Relaxed structures from a DFT study of gaseous Sn(O)Me2; name: dimethyloxotin

They can include metastable forms and fragments. An ion may have rearranged or come apart. Learned potentials proposed many of the starting structures.

The neutral form of Sn(O)Me2 (2 C, 6 H, 1 O and 1 Sn atoms, singlet), relaxed in ωB97X-D3(BJ):
10
pbc="F F F"
Sn 0.463 -0.277 -0.707
O 1.416 -0.848 -2.152
C -1.578 -0.782 -0.357
H -1.95 -1.391 -1.18
H -1.662 -1.339 0.578
H -2.175 0.128 -0.272
C 1.27 0.968 0.823
H 2.29 1.246 0.564
H 0.658 1.866 0.932
H 1.267 0.43 1.772

The cation of Sn(O)Me2 (2 C, 6 H, 1 O and 1 Sn atoms, charge +1, doublet), relaxed in ωB97X-D3(BJ):
10
pbc="F F F"
Sn 0.251 -0.154 -0.379
O 1.275 -0.785 -1.901
C -1.712 -0.886 -0.438
H -1.839 -1.458 -1.356
H -1.868 -1.519 0.438
H -2.399 -0.04 -0.406
C 1.43 1.062 0.855
H 2.39 1.219 0.365
H 0.911 2.008 1.012
H 1.563 0.552 1.81

The anion of Sn(O)Me2 (2 C, 6 H, 1 O and 1 Sn atoms, charge -1, doublet), relaxed in ωB97X-D3(BJ):
10
pbc="F F F"
Sn 0.716 -0.736 -0.629
O 1.092 -0.177 -2.401
C -1.464 -0.828 -0.281
H -1.926 -1.561 -0.947
H -1.685 -1.097 0.757
H -1.891 0.159 -0.492
C 1.228 0.853 0.82
H 2.298 1.075 0.78
H 0.671 1.757 0.553
H 0.961 0.556 1.839
